Relaxed crystal structures

Fe2Mo3O12 (Pbcn), relaxed in r2SCAN+U:
{"group": "Pbcn", "cell": {"a": 12.863, "b": 9.324, "c": 9.394}, "sites": [["Fe", "8d", 0.1198, 0.2508, 0.0364], ["Mo", "4c", 0, 0.5227, 0.25], ["Mo", "8d", 0.1457, 0.0992, 0.3776], ["O", "8d", 0.0239, 0.1747, 0.418], ["O", "8d", 0.0568, 0.37, 0.8832], ["O", "8d", 0.0967, 0.4118, 0.175], ["O", "8d", 0.1405, 0.0881, 0.9031], ["O", "8d", 0.1754, 0.133, 0.1971], ["O", "8d", 0.2409, 0.1751, 0.4897]]}

Gd2MoO6 (C2/c), relaxed in r2SCAN+U:
{"group": "C2/c", "cell": {"a": 16.53, "b": 11.18, "c": 5.421, "beta": 108.21}, "sites": [["Gd", "4e", 0, 0.1095, 0.25], ["Gd", "4e", 0, 0.6347, 0.25], ["Gd", "8f", 0.1692, 0.1165, 0.8813], ["Mo", "8f", 0.1543, 0.3584, 0.4392], ["O", "8f", 0.0734, 0.2369, 0.5855], ["O", "8f", 0.0808, 0.4667, 0.4848], ["O", "8f", 0.092, 0.0174, 0.0794], ["O", "8f", 0.106, 0.2796, 0.1373], ["O", "8f", 0.228, 0.2968, 0.7354], ["O", "8f", 0.2336, 0.447, 0.3617]]}

MnMoO4 (P2/c), relaxed in r2SCAN:
{"group": "P2/c", "cell": {"a": 4.738, "b": 5.726, "c": 4.943, "beta": 90.55}, "sites": [["Mn", "2e", 0, 0.1825, 0.25], ["Mo", "2f", 0.5, 0.6859, 0.25], ["O", "4g", 0.2443, 0.1226, 0.5988], ["O", "4g", 0.2836, 0.3944, 0.0569]]}
